Relaxed point defects in Cd8TeS15 (R3)

Each is one defect in a periodic cell, named by the atoms that it adds and removes. Nearby atoms may have rearranged, and its site needn't be the most stable one. Unless it was free, the lattice is the bulk crystal's, which may come from another functional.

One interstitial Te atom (Cd32S60Te5, charge -4), loosely relaxed in r2SCAN+rVV10:
97
Lattice="0 10.4287 7.3332 9.0315 -5.2143 7.3332 9.0315 5.2143 -7.3332" pbc="T T T"
Te 8.999 5.074 -6.133
Cd 11.499 3.882 -5.228
S 9.916 3.156 -3.355
S 6.831 5.485 -3.285
S 10.48 7.044 -3.288
S 13.607 2.632 -2.557
S 8.98 10.452 -2.622
Cd 11.161 1.539 -1.889
Cd 9.208 5.142 -1.906
Cd 6.818 8.901 -1.931
Cd 11.231 9.135 -1.852
Cd 15.853 1.372 -1.694
S 4.534 2.672 -1.436
Cd 6.815 1.474 -1.344
S 8.24 7.295 -0.362
S 11.372 4.979 -0.307
S 7.784 3.611 -0.167
S 7.189 10.725 0.018
S 14.3 0.531 0.228
S 11.235 3.016 0.356
S 14.886 4.361 0.35
S 9.85 8.381 0.374
S 10.398 12.298 0.426
S 2.006 3.023 0.539
S 5.432 0.24 0.641
S 6.122 4.604 0.557
Te 9.428 0.017 1.241
Te 4.564 7.777 1.201
Te 13.55 7.855 1.176
Cd 4.515 2.665 1.458
Cd 13.366 2.486 1.842
Cd 17.922 2.645 1.945
Cd 2.158 6.441 1.901
Cd 11.142 6.561 1.894
Cd 13.495 10.614 1.938
Cd 8.967 2.635 2.021
Cd 7.03 6.471 2.021
Cd 8.941 10.653 2.04
S 9.151 5.147 2.765
S 12.761 4.682 3.223
Te 4.99 11.446 3.231
S 3.185 0.987 3.286
S 15.698 2.185 3.274
S 6.679 2.313 3.337
S 3.67 4.658 3.294
S 11.196 10.185 3.293
S 12.006 0.806 3.394
S 7.767 8.552 3.38
S 7.3 12.28 3.362
S 14.569 5.482 3.832
S 9.861 -2.094 4.017
S 6.775 0.361 4.039
S 2.239 8.182 4.046
S 15.059 9.607 4.022
S 5.273 5.709 4.083
S 11.29 8.258 4.052
S 10.446 1.913 4.194
S 6.02 9.244 4.237
S 9.067 5.214 4.829
Cd 13.802 7.659 5.12
Cd 13.494 -0.131 5.355
Cd 4.535 0.015 5.452
Cd 9.01 -0.025 5.461
Cd 11.418 3.936 5.507
Cd 6.74 3.952 5.476
Cd 0.069 7.894 5.481
Cd 11.312 -3.721 5.581
Cd 9.051 7.818 5.56
Cd 4.284 7.724 5.685
S 13.592 2.413 6.116
S 4.483 2.628 6.116
S 8.99 10.519 6.182
S 12.296 6.144 6.457
S 12.786 10.044 6.485
S 15.899 7.491 6.836
S 8.211 2.154 6.929
S 6.524 7.403 6.928
S 7.612 -1.738 7.041
S 11.138 -0.287 7.063
S 2.956 5.95 7.057
S 3.685 9.908 7.133
S 9.901 3.091 7.692
S 6.605 5.477 7.678
S 9.536 7.216 7.913
Cd 11.727 8.24 8.038
Cd 13.802 5.25 8.076
Cd 6.923 1.207 9.044
Cd 8.997 5.147 9.142
Cd 7.075 8.887 9.104
Cd 15.538 9.086 9.103
S 13.21 8.523 9.944
S 9.048 0.001 9.982
S 4.675 7.852 10.045
S 7.68 3.404 10.588
S 11.173 4.929 10.727
S 8.129 7.299 10.882
S 9.113 5.267 13.474

One interstitial Te atom (Cd32S60Te5, charge +1, atomic moments summing to 0.6 μB), loosely relaxed in r2SCAN+rVV10:
97
Lattice="0 10.4287 7.3332 9.0315 -5.2143 7.3332 9.0315 5.2143 -7.3332" pbc="T T T"
Te 9.162 5.284 -6.205
S 9.875 3.098 -3.334
S 6.772 5.533 -3.339
S 10.411 6.984 -3.219
S 4.464 2.584 -2.68
S 9.031 10.445 -2.55
S 13.56 2.586 -2.549
Cd 15.824 1.309 -1.798
Cd 8.999 5.189 -1.827
Cd 13.55 5.159 -1.673
Cd 11.266 9.123 -1.743
S 7.572 3.424 -0.412
S 8.174 7.346 -0.391
S 11.239 4.904 -0.332
S 5.574 0.049 0.133
S 1.789 3.303 0.186
S 14.397 0.506 0.326
Te 4.008 2.234 0.278
S 11.311 2.934 0.308
S 5.989 4.536 0.312
S 6.834 10.801 0.312
S 10.466 12.188 0.315
S 14.966 4.392 0.402
S 9.863 8.29 0.357
Te 9.023 0.019 1.1
Te 4.519 7.83 1.117
Te 13.54 7.816 1.164
Cd 9.095 2.772 1.746
Cd 13.515 2.596 1.819
Cd 6.927 6.557 1.837
Cd 9.058 10.431 1.811
Cd 11.158 6.455 1.893
Cd 17.894 2.737 1.999
S 8.999 5.204 2.67
Cd 4.503 2.578 2.92
S 12.126 0.822 3.285
S 12.702 4.715 3.305
S 7.675 8.654 3.293
S 11.28 10.116 3.303
S 8.197 12.563 3.254
S 6.909 2.248 3.411
S 15.721 2.289 3.358
S 3.591 4.848 3.402
S 3.018 0.626 3.541
S 10.437 1.834 3.939
S 5.936 9.576 3.937
S 9.894 -2.101 3.987
S 5.403 5.664 4.019
S 14.381 5.695 4.031
S 2.27 8.131 4.002
S 11.3 8.171 4.025
S 15.005 9.623 4.048
S 6.758 0.279 4.059
S 9.026 5.214 4.739
Cd 6.778 11.709 5.324
Cd 13.568 0.011 5.428
Cd 8.982 0.052 5.416
Cd 11.296 3.902 5.448
Cd 4.609 7.688 5.429
Cd 15.789 3.946 5.519
Cd 0.027 7.841 5.479
Cd 9.053 7.822 5.495
Cd 13.556 7.83 5.489
Cd 11.278 11.732 5.462
Cd 6.808 3.916 5.581
S 9.035 10.434 6.035
S 4.533 2.598 6.096
S 13.548 2.608 6.054
S 11.189 0.002 6.855
S 12.141 6.023 6.914
S 15.838 7.529 6.918
S 3.762 9.664 6.876
S 12.72 9.959 6.923
S 7.616 -1.777 6.986
S 8.155 2.111 6.997
S 3.139 5.995 6.99
S 6.823 7.449 6.978
S 9.831 3.154 7.617
S 6.792 5.51 7.701
S 10.465 7 7.652
Cd 9.038 5.219 9.129
Cd 13.622 5.386 9.102
Cd 2.397 8.955 9.14
Cd 11.409 9.072 9.125
Cd 15.753 9.115 9.119
Cd 6.889 1.257 9.241
Cd 11.085 1.39 9.154
Cd 4.538 5.34 9.233
Cd 6.786 8.917 9.271
S 13.589 7.861 9.854
S 9.048 0.008 10.047
S 4.547 7.829 10.048
S 11.312 4.831 10.538
S 7.661 3.442 10.658
S 8.227 7.271 10.691
Cd 11.271 6.418 12.58
S 9.099 5.238 13.404

One interstitial Te atom (Cd32S60Te5, charge +3, atomic moments summing to 0.7 μB), loosely relaxed in r2SCAN+rVV10:
97
Lattice="0 10.4287 7.3332 9.0315 -5.2143 7.3332 9.0315 5.2143 -7.3332" pbc="T T T"
Te 8.94 5.146 -6.159
S 6.674 5.594 -3.475
S 9.625 3.02 -3.233
S 10.653 6.642 -3.039
S 4.502 2.676 -2.597
S 9.059 10.381 -2.613
S 13.573 2.547 -2.546
S 11.779 4.992 -2.448
Cd 8.621 5.295 -1.822
S 7.594 3.41 -0.422
S 8.131 7.397 -0.358
S 11.123 4.866 -0.311
S 5.578 0.534 0.24
S 5.96 4.523 0.208
S 10.391 12.078 0.226
S 14.391 0.516 0.317
S 11.282 2.93 0.286
S 2.26 3.125 0.332
S 9.902 8.259 0.294
S 6.748 10.758 0.313
S 15.016 4.397 0.357
Te 9.013 0.037 1.07
Te 4.505 7.828 1.096
Te 13.558 7.769 1.121
Cd 4.727 2.858 1.687
Cd 13.536 2.623 1.817
Cd 9.007 2.767 1.813
Cd 8.948 10.3 1.796
Cd 6.863 6.489 1.874
Te 2.9 0.602 2.061
Cd 11.16 6.617 2.062
Cd 11.158 13.485 2.124
S 9.04 5.256 2.631
S 12.124 0.868 3.228
S 11.255 10.119 3.233
S 8.025 12.462 3.214
S 6.796 2.405 3.295
S 15.816 2.357 3.251
S 3.641 4.686 3.279
S 12.703 4.738 3.261
S 7.577 8.608 3.35
S 6.91 0.407 3.835
S 10.465 1.89 3.933
S 9.842 -2.085 3.996
S 5.338 5.657 3.985
S 14.387 5.723 3.972
S 2.266 8.19 4.042
S 5.859 9.569 4.003
S 11.286 8.232 4.091
S 15.015 9.577 4.051
S 9.062 5.259 4.705
Cd 9.093 0.122 5.401
Cd 13.456 0.068 5.394
Cd 4.499 7.742 5.408
Cd 11.315 11.637 5.422
Cd 6.759 11.698 5.354
Cd 11.272 -3.747 5.513
Cd 11.312 3.935 5.469
Cd 2.271 3.979 5.495
Cd 6.839 4 5.519
Cd 15.774 3.97 5.461
Cd 8.997 7.838 5.523
Cd 13.58 7.805 5.495
Cd 5.157 0.296 5.599
S 13.559 2.636 6.032
S 9.043 10.441 6.014
S 4.549 2.732 6.058
S 7.618 -1.742 6.79
S 11.236 -0.162 6.869
S 8.182 2.156 6.949
S 12.131 6.06 6.926
S 6.704 7.498 6.926
S 15.842 7.486 6.916
S 12.721 9.935 6.947
S 3.156 6.021 6.96
S 3.745 10.132 7.08
S 9.872 3.143 7.645
S 10.439 7.025 7.645
S 6.795 5.564 7.671
Cd 8.885 -2.446 8.914
Cd 9.084 5.254 9.145
Cd 6.685 8.979 9.108
Cd 15.511 8.985 9.103
Cd 11.345 9.095 9.148
Cd 6.969 1.271 9.208
Cd 11.152 1.303 9.156
Cd 4.613 5.254 9.228
Cd 13.478 5.335 9.156
S 9.088 -0.062 9.983
S 4.565 7.725 10.05
S 13.438 7.803 10.006
S 7.679 3.445 10.62
S 8.17 7.329 10.638
S 11.276 4.947 10.719
Cd 9.033 2.632 12.744
Cd 6.807 6.462 12.797
S 9.106 5.229 13.464

One interstitial Te atom (Cd32S60Te5, charge -1, atomic moments summing to 0.6 μB), loosely relaxed in r2SCAN+rVV10:
97
Lattice="0 10.4287 7.3332 9.0315 -5.2143 7.3332 9.0315 5.2143 -7.3332" pbc="T T T"
Te 8.799 5.263 -6.075
Cd 11.219 3.885 -5.405
S 7.618 6.026 -3.5
S 6.144 4.698 -3.313
S 9.804 3.062 -3.248
S 10.539 7.005 -3.231
S 13.516 2.582 -2.554
S 9.069 10.397 -2.544
Te 4.345 2.425 -2.264
Cd 6.799 9.145 -1.796
Cd 9.224 5.195 -1.517
S 7.655 3.412 -0.314
S 11.413 4.841 -0.251
S 8.211 7.326 -0.292
S 14.341 0.407 0.288
S 14.942 4.338 0.341
S 6.799 10.676 0.334
S 2.236 2.932 0.446
S 11.307 2.87 0.384
S 9.921 8.28 0.391
S 10.425 12.191 0.373
S 5.309 0.343 0.471
S 6.002 4.396 0.464
Te 4.551 7.761 1.127
Te 9.001 -0.085 1.167
Te 13.557 7.803 1.162
Cd 13.547 2.457 1.815
Cd 4.535 2.575 1.823
Cd 9.054 10.368 1.841
Cd 9.024 2.663 1.86
Cd 6.925 6.41 1.945
Cd 15.881 6.38 1.888
Cd 11.205 6.442 1.971
S 9.061 5.142 2.698
S 15.886 2.637 3.232
S 3.151 0.804 3.328
S 6.752 2.259 3.323
S 12.719 4.619 3.3
S 3.683 4.685 3.324
S 7.64 8.568 3.338
S 11.267 10.073 3.33
S 8.204 12.409 3.326
S 12.119 0.778 3.373
S 9.787 -2.218 4.028
S 6.776 0.31 4.027
S 10.404 1.748 4.023
S 5.932 9.539 4.017
S 14.936 9.534 4.049
S 5.347 5.672 4.073
S 14.339 5.677 4.05
S 2.245 8.094 4.051
S 11.253 8.137 4.07
S 9.011 5.155 4.765
Cd 8.999 -0.056 5.448
Cd 4.562 -0.032 5.475
Cd 11.26 3.814 5.46
Cd 2.307 3.899 5.509
Cd 6.763 3.858 5.502
Cd 0.037 7.772 5.492
Cd 4.51 7.815 5.529
Cd 8.988 7.763 5.52
Cd 13.472 7.777 5.549
Cd 6.799 11.628 5.529
Cd 11.245 11.735 5.472
Cd 15.766 11.668 5.489
Cd 13.332 0.001 5.755
S 4.525 2.554 6.102
S 13.589 2.563 6.062
S 9.011 10.376 6.105
S 12.026 5.926 6.839
S 15.818 7.348 6.81
S 7.593 -1.814 6.912
S 12.618 9.954 6.875
S 8.155 2.043 6.972
S 3.098 6.022 7
S 6.741 7.449 6.979
S 11.125 -0.332 7.097
S 3.611 9.799 7.114
S 10.375 6.898 7.63
S 9.842 3.039 7.658
S 6.729 5.496 7.674
Cd 15.579 8.755 8.991
Cd 9.105 -2.345 9.114
Cd 8.968 5.15 9.144
Cd 13.457 5.242 9.122
Cd 11.183 1.289 9.247
Cd 4.512 5.333 9.235
Cd 6.585 8.967 9.234
Cd 11.382 9.017 9.174
S 13.404 7.641 9.559
S 4.395 7.797 10.045
S 9.061 0.074 10.062
S 11.2 4.797 10.61
S 8.086 7.256 10.644
S 7.605 3.375 10.657
Cd 11.065 6.276 12.846
S 8.931 5.098 13.475

One interstitial S atom (Cd32S61Te4, charge +2), loosely relaxed in r2SCAN+rVV10:
97
Lattice="0 10.4287 7.3332 9.0315 -5.2143 7.3332 9.0315 5.2143 -7.3332" pbc="T T T"
Te 9.038 5.208 -6.168
S 9.883 3.102 -3.275
S 6.781 5.581 -3.282
S 10.475 7.002 -3.287
S 13.571 2.59 -2.561
S 9.052 10.447 -2.592
S 4.549 2.659 -2.478
Cd 2.267 1.349 -1.788
Cd 11.282 1.346 -1.811
Cd 6.824 1.353 -1.767
Cd 9.056 5.246 -1.834
Cd 4.549 5.264 -1.801
Cd 6.808 9.172 -1.839
S 7.637 3.483 -0.368
S 11.303 4.895 -0.351
S 8.188 7.347 -0.35
S 14.951 4.377 0.334
S 7.049 10.785 0.334
S 14.388 0.448 0.354
S 5.386 0.479 0.361
S 11.314 2.95 0.364
S 2.278 2.964 0.366
S 5.928 4.403 0.361
S 9.88 8.302 0.364
S 10.518 12.23 0.368
Te 9.07 -0.008 1.142
Te 13.546 7.821 1.119
Te 4.497 7.896 1.131
Cd 4.534 2.592 1.834
Cd 13.557 2.623 1.845
Cd 9.008 2.745 1.806
Cd 0.039 2.73 1.896
Cd 6.843 6.43 1.858
Cd 11.168 6.46 1.891
Cd 9.163 10.461 1.894
Cd 6.66 14.268 1.923
Cd 4.582 10.475 2.237
S 9.013 5.217 2.671
S 3.134 0.825 3.328
S 12.203 0.801 3.322
S 6.781 2.28 3.315
S 15.79 2.313 3.33
S 3.666 4.717 3.304
S 7.654 8.643 3.271
S 12.686 4.741 3.358
S 11.344 10.126 3.353
S 8.201 12.536 3.366
S 10.426 1.667 3.944
S 9.905 -2.139 4.012
S 6.783 0.335 4.036
S 5.34 5.712 4.02
S 14.419 5.702 3.959
S 2.289 8.159 4.007
S 15.092 9.696 3.97
S 11.313 8.181 4.073
S 6.036 9.585 4.151
S 8.98 5.191 4.735
Cd 13.739 7.985 5.253
Cd 11.188 3.601 5.416
Cd 8.893 7.844 5.437
Cd 9.023 -0.063 5.507
Cd 4.526 -0.011 5.487
Cd 2.253 3.91 5.481
Cd 6.741 3.905 5.464
Cd 4.487 7.804 5.527
Cd 0.139 7.851 5.503
Cd 6.819 -3.868 5.56
S 4.508 2.603 6.067
S 13.564 2.684 6.079
S 9.063 10.415 6.082
S 11.42 6.057 6.591
S 8.167 2.096 6.941
S 12.725 9.923 6.914
S 7.638 -1.793 7.009
S 11.291 -0.312 6.956
S 3.129 6.003 6.967
S 6.704 7.488 6.982
S 16.061 7.51 7.018
S 3.69 9.958 6.961
S 13.273 6.321 7.204
S 9.841 3.072 7.667
S 6.758 5.535 7.65
S 10.108 7.069 7.778
Cd 6.882 1.195 9.137
Cd 11.192 1.213 9.165
Cd 8.949 5.165 9.217
Cd 4.538 5.356 9.166
Cd 2.4 9.086 9.204
Cd 6.687 9.065 9.224
Cd 11.487 9.083 9.181
S 9.047 0.01 10.007
S 4.536 7.817 10.035
S 13.565 7.788 10.121
S 7.682 3.377 10.648
S 11.241 4.908 10.674
S 8.188 7.325 10.693
S 9.062 5.231 13.434

One interstitial S atom (Cd32S61Te4, charge -2), loosely relaxed in r2SCAN+rVV10:
97
Lattice="0 10.4287 7.3332 9.0315 -5.2143 7.3332 9.0315 5.2143 -7.3332" pbc="T T T"
Te 8.982 5.194 -6.238
Cd 9.034 7.923 -5.42
S 9.797 3.166 -3.348
S 6.761 5.507 -3.33
S 10.473 7.007 -3.279
S 13.572 2.683 -2.58
S 9.08 10.402 -2.597
S 4.534 2.611 -2.427
Cd 11.19 1.472 -1.884
Cd 8.972 5.243 -1.857
Cd 2.443 1.392 -1.774
Cd 6.633 1.408 -1.766
Cd 4.521 5.021 -1.758
Cd 6.807 9.036 -1.841
S 11.271 4.864 -0.468
S 8.186 7.317 -0.363
S 7.656 3.46 -0.304
S 14.384 0.55 0.23
S 6.864 10.726 0.237
S 11.261 2.948 0.324
S 14.981 4.401 0.312
S 9.897 8.261 0.329
S 10.503 12.273 0.256
S 2.217 2.959 0.449
S 5.383 0.429 0.453
S 5.996 4.431 0.467
Te 9.094 -0.049 1.123
Te 4.53 7.86 1.128
Te 13.439 7.823 1.235
Cd 13.613 2.498 1.742
Cd 11.204 6.208 1.747
Cd 9.025 10.499 1.661
Cd 4.519 2.612 1.806
Cd 6.702 -1.351 1.938
Cd 9.033 2.694 1.86
Cd 15.842 6.43 1.921
Cd 6.884 6.511 1.913
Cd 6.65 14.226 1.939
Cd 11.459 -1.38 1.968
Cd 4.529 10.589 2.01
S 9.032 5.203 2.682
S 12.792 4.449 3.228
S 11.187 10.458 3.218
S 3.117 0.823 3.308
S 15.827 2.244 3.313
S 6.782 2.298 3.318
S 3.69 4.729 3.32
S 7.649 8.672 3.326
S 8.15 12.518 3.338
S 12.178 0.779 3.357
S 10.843 8.496 3.788
S 9.905 -2.118 4.022
S 6.816 0.359 4.049
S 10.45 1.73 4.005
S 14.437 5.444 3.99
S 12.595 7.521 4.029
S 2.328 8.168 3.99
S 5.376 5.69 4.054
S 5.946 9.607 4.052
S 15.094 9.691 4.087
S 9.043 5.238 4.749
Cd 11.298 3.782 5.408
Cd 6.852 -3.872 5.471
Cd 9.047 -0.01 5.53
Cd 4.567 0.066 5.48
Cd 2.307 3.913 5.51
Cd 6.778 3.888 5.505
Cd 4.515 7.808 5.51
Cd 8.888 7.829 5.604
S 13.575 2.464 6.073
S 4.541 2.62 6.101
S 8.938 10.481 6.07
Cd 13.543 7.807 6.372
S 16.051 7.428 6.789
S 12.608 10.199 6.827
S 7.653 -1.779 6.965
S 11.261 -0.329 7.021
S 8.129 2.08 7.006
S 11.976 5.716 6.967
S 3.168 6.022 6.998
S 6.708 7.489 7.022
S 3.706 9.911 7.022
S 9.851 3.045 7.647
S 10.394 6.904 7.594
S 6.767 5.525 7.679
S 13.557 7.817 9.014
Cd 9.063 5.206 9.132
Cd 11.186 1.258 9.178
Cd 2.34 9.076 9.18
Cd 4.632 5.348 9.327
S 9.044 0.003 10
S 4.513 7.87 10.02
S 7.674 3.476 10.583
S 8.218 7.338 10.642
S 11.288 4.924 10.683
Cd 9.149 2.648 12.691
S 9.165 5.269 13.375

One interstitial S atom (Cd32S61Te4, charge -4), loosely relaxed in r2SCAN+rVV10:
97
Lattice="0 10.4287 7.3332 9.0315 -5.2143 7.3332 9.0315 5.2143 -7.3332" pbc="T T T"
Te 8.926 5.215 -6.193
Cd 11.337 3.907 -5.427
S 10.46 6.965 -3.364
S 9.881 3.157 -3.302
S 6.773 5.574 -3.315
S 13.561 2.626 -2.59
S 9.009 10.462 -2.613
Cd 13.443 5.23 -1.9
Cd 11.224 1.387 -1.849
Cd 9.09 5.271 -1.826
Cd 6.709 1.524 -1.683
S 4.501 2.818 -1.545
S 8.224 7.393 -0.493
S 7.782 3.532 -0.263
S 11.279 4.949 -0.304
S 9.913 8.474 0.002
S 6.815 10.807 0.247
S 14.375 0.624 0.318
S 11.276 2.966 0.313
S 14.899 4.445 0.313
S 10.386 12.204 0.419
S 5.379 0.287 0.493
S 1.968 3.038 0.459
S 6.2 4.617 0.507
Te 9.044 -0.122 1.081
Te 13.387 7.747 1.168
Cd 4.487 2.687 1.279
Te 4.736 7.992 1.39
Cd 9.008 2.548 1.909
Cd 13.452 2.699 1.863
Cd 17.94 2.796 1.944
Cd 15.843 6.475 1.875
Cd 2.293 6.554 1.906
Cd 8.944 10.478 1.919
Cd 10.72 6.973 2.048
Cd 7.074 6.417 2.063
S 9.24 4.952 2.729
S 8.517 8.241 2.981
S 3.153 0.886 3.215
S 6.683 2.222 3.245
S 3.745 4.598 3.185
S 12.132 0.803 3.301
S 15.729 2.306 3.304
S 12.649 4.819 3.284
S 11.386 10.208 3.361
S 8.171 12.575 3.398
S 5.504 10.535 3.906
S 9.879 -2.075 3.957
S 6.753 0.304 4.036
S 10.444 1.743 4.049
S 14.399 5.646 4.045
S 2.049 8.183 4.04
S 5.582 8.512 3.972
S 15.033 9.699 4.028
S 5.367 5.526 4.085
S 11.536 8.323 4.204
S 9.078 5.087 4.784
Cd 2.297 3.899 5.247
Cd 6.813 3.795 5.428
Cd 8.879 7.812 5.424
Cd 6.848 -3.883 5.547
Cd 9.002 -0.024 5.5
Cd 13.487 0.054 5.493
Cd 11.366 3.801 5.452
Cd 15.72 3.847 5.498
Cd 13.723 7.861 5.481
Cd 18.016 7.87 5.488
Cd 4.162 7.777 5.816
S 8.915 10.456 6.022
S 4.512 2.601 6.104
S 13.51 2.548 6.174
S 12.042 6.06 6.731
S 12.768 10.077 6.792
S 15.874 7.551 6.911
S 7.568 -1.747 6.978
S 8.175 2.109 6.997
S 6.72 7.416 7
S 11.121 -0.228 7.096
S 3.004 5.929 7.055
S 3.591 9.979 7.077
S 10.377 7.008 7.52
S 9.878 3.086 7.674
S 6.793 5.462 7.685
Cd 13.477 5.645 8.858
Cd 11.526 9.112 8.924
Cd 9.04 5.22 9.115
Cd 4.587 5.276 9.22
Cd 15.528 9.07 9.216
Cd 6.675 8.938 9.269
S 13.434 7.949 9.847
S 9.024 0.119 9.986
S 4.47 7.796 10.011
S 7.622 3.449 10.608
S 11.164 4.9 10.627
S 8.197 7.3 10.685
Cd 11.506 6.644 12.635
S 9.151 5.298 13.416

One interstitial S atom (Cd32S61Te4, charge +1, atomic moments summing to 0.7 μB), loosely relaxed in r2SCAN+rVV10:
97
Lattice="0 10.4287 7.3332 9.0315 -5.2143 7.3332 9.0315 5.2143 -7.3332" pbc="T T T"
Te 9.05 5.22 -6.169
S 9.887 3.112 -3.27
S 6.791 5.583 -3.285
S 10.479 7.004 -3.288
S 13.571 2.598 -2.558
S 9.06 10.448 -2.581
S 4.546 2.659 -2.493
Cd 11.291 1.338 -1.812
Cd 2.27 1.35 -1.8
Cd 6.823 1.358 -1.784
Cd 4.558 5.262 -1.808
Cd 9.061 5.252 -1.826
Cd 11.287 9.117 -1.835
Cd 6.804 9.188 -1.821
S 7.638 3.476 -0.371
S 8.189 7.353 -0.353
S 11.3 4.903 -0.34
S 14.955 4.379 0.332
S 7.034 10.796 0.347
S 5.384 0.485 0.354
S 14.4 0.474 0.367
S 2.275 2.964 0.36
S 11.309 2.95 0.364
S 5.931 4.399 0.36
S 9.891 8.295 0.368
S 10.52 12.236 0.363
Te 9.069 -0.01 1.137
Te 13.547 7.818 1.134
Te 4.503 7.877 1.135
Cd 4.53 2.596 1.837
Cd 13.556 2.63 1.847
Cd 9.012 2.743 1.805
Cd 0.029 2.735 1.901
Cd 6.852 6.438 1.852
Cd 11.179 6.466 1.922
Cd 9.166 10.461 1.877
Cd 4.59 10.477 2.217
S 9.01 5.215 2.666
S 3.139 0.825 3.329
S 12.196 0.795 3.315
S 6.779 2.279 3.316
S 15.795 2.321 3.342
S 3.661 4.713 3.309
S 7.652 8.65 3.272
S 12.692 4.725 3.376
S 11.336 10.127 3.353
S 8.21 12.542 3.357
S 10.423 1.666 3.946
S 9.901 -2.135 4.003
S 6.779 0.331 4.032
S 5.339 5.706 4.019
S 14.428 5.698 3.966
S 2.289 8.168 4.005
S 15.085 9.693 3.974
S 11.32 8.186 4.102
S 6.026 9.587 4.149
S 8.958 5.18 4.73
Cd 13.754 7.982 5.3
Cd 11.19 3.584 5.434
Cd 8.892 7.849 5.438
Cd 9.021 -0.067 5.507
Cd 4.52 -0.006 5.496
Cd 6.73 3.901 5.475
Cd 4.482 7.8 5.525
Cd 0.136 7.857 5.503
Cd 6.814 -3.88 5.564
S 4.506 2.599 6.077
S 13.569 2.661 6.079
S 9.055 10.427 6.077
S 11.39 6.045 6.536
S 8.162 2.082 6.941
S 12.736 9.933 6.928
S 7.639 -1.797 7.005
S 11.293 -0.311 6.95
S 3.135 6.007 6.965
S 6.696 7.492 6.98
S 16.058 7.528 7.012
S 3.688 9.959 6.958
S 13.25 6.243 7.171
S 9.837 3.057 7.674
S 6.749 5.535 7.653
S 10.112 7.077 7.76
Cd 6.885 1.197 9.146
Cd 11.193 1.216 9.166
Cd 8.95 5.174 9.204
Cd 4.525 5.347 9.171
Cd 2.398 9.078 9.207
Cd 6.684 9.062 9.215
Cd 11.487 9.075 9.158
Cd 15.704 9.061 9.239
S 9.053 0.009 10.016
S 4.538 7.816 10.037
S 13.571 7.801 10.105
S 7.686 3.387 10.651
S 11.245 4.916 10.662
S 8.181 7.325 10.696
S 9.072 5.239 13.433

One interstitial S atom (Cd32S61Te4, charge -1, atomic moments summing to 0.7 μB), loosely relaxed in r2SCAN+rVV10:
97
Lattice="0 10.4287 7.3332 9.0315 -5.2143 7.3332 9.0315 5.2143 -7.3332" pbc="T T T"
Te 9.017 5.209 -6.217
S 9.813 3.145 -3.346
S 6.779 5.508 -3.326
S 10.476 6.999 -3.293
S 13.562 2.651 -2.573
S 9.059 10.426 -2.598
S 4.529 2.611 -2.322
Cd 11.212 1.427 -1.859
Cd 8.981 5.233 -1.866
Cd 6.815 9.049 -1.861
Cd 6.711 1.35 -1.812
Cd 2.341 1.353 -1.814
Cd 4.533 5.129 -1.807
S 11.285 4.816 -0.501
S 8.181 7.322 -0.377
S 7.656 3.447 -0.326
S 14.418 0.488 0.28
S 11.285 2.909 0.319
S 14.97 4.382 0.301
S 9.892 8.264 0.322
S 6.798 10.717 0.287
S 10.468 12.262 0.256
S 5.374 0.442 0.41
S 2.23 2.959 0.409
S 5.988 4.428 0.426
Te 9.064 -0.027 1.137
Te 4.525 7.838 1.136
Te 13.437 7.826 1.178
Cd 11.235 6.149 1.702
Cd 9.013 10.481 1.681
Cd 13.627 2.476 1.771
Cd 4.521 2.614 1.801
Cd 6.673 -1.341 1.921
Cd 9.033 2.718 1.865
Cd 15.828 6.439 1.865
Cd 6.9 6.502 1.89
Cd 4.543 10.567 1.929
S 9.055 5.22 2.693
S 12.794 4.428 3.242
S 11.205 10.472 3.231
S 3.125 0.818 3.297
S 12.157 0.771 3.341
S 15.84 2.243 3.313
S 6.781 2.307 3.309
S 3.688 4.725 3.314
S 7.637 8.672 3.338
S 8.158 12.521 3.323
S 10.785 8.516 3.742
S 12.511 7.49 3.918
S 9.891 -2.112 4.022
S 6.824 0.367 4.038
S 10.465 1.765 4.018
S 14.443 5.452 3.956
S 5.375 5.696 4.038
S 2.306 8.165 3.993
S 5.927 9.601 4.053
S 15.059 9.677 4.084
S 9.081 5.249 4.762
Cd 6.837 -3.869 5.457
Cd 9.058 0.01 5.516
Cd 4.58 0.06 5.463
Cd 11.323 3.846 5.457
Cd 2.297 3.9 5.501
Cd 6.783 3.907 5.491
Cd 4.502 7.803 5.503
Cd 8.887 7.825 5.615
S 13.571 2.531 6.077
S 4.554 2.622 6.056
Cd 13.611 7.858 6.126
S 8.983 10.457 6.079
S 7.651 -1.781 6.95
S 15.955 7.451 6.922
S 12.643 10.072 6.939
S 11.274 -0.321 6.996
S 8.162 2.118 6.986
S 12.094 5.886 7.012
S 3.138 6.026 6.98
S 6.708 7.486 7.025
S 3.689 9.917 6.997
S 10.436 6.966 7.642
S 9.873 3.086 7.659
S 6.789 5.521 7.685
Cd 9.046 -2.481 9.224
Cd 11.179 1.239 9.18
Cd 9.061 5.21 9.174
Cd 11.426 9.026 9.222
Cd 15.698 9.03 9.209
Cd 2.357 9.06 9.179
Cd 4.623 5.332 9.285
S 13.567 7.818 9.707
S 9.022 0.018 9.998
S 4.517 7.84 10.025
S 7.645 3.447 10.609
S 8.209 7.34 10.637
S 11.294 4.915 10.669
Cd 9.113 2.639 12.714
S 9.107 5.236 13.386
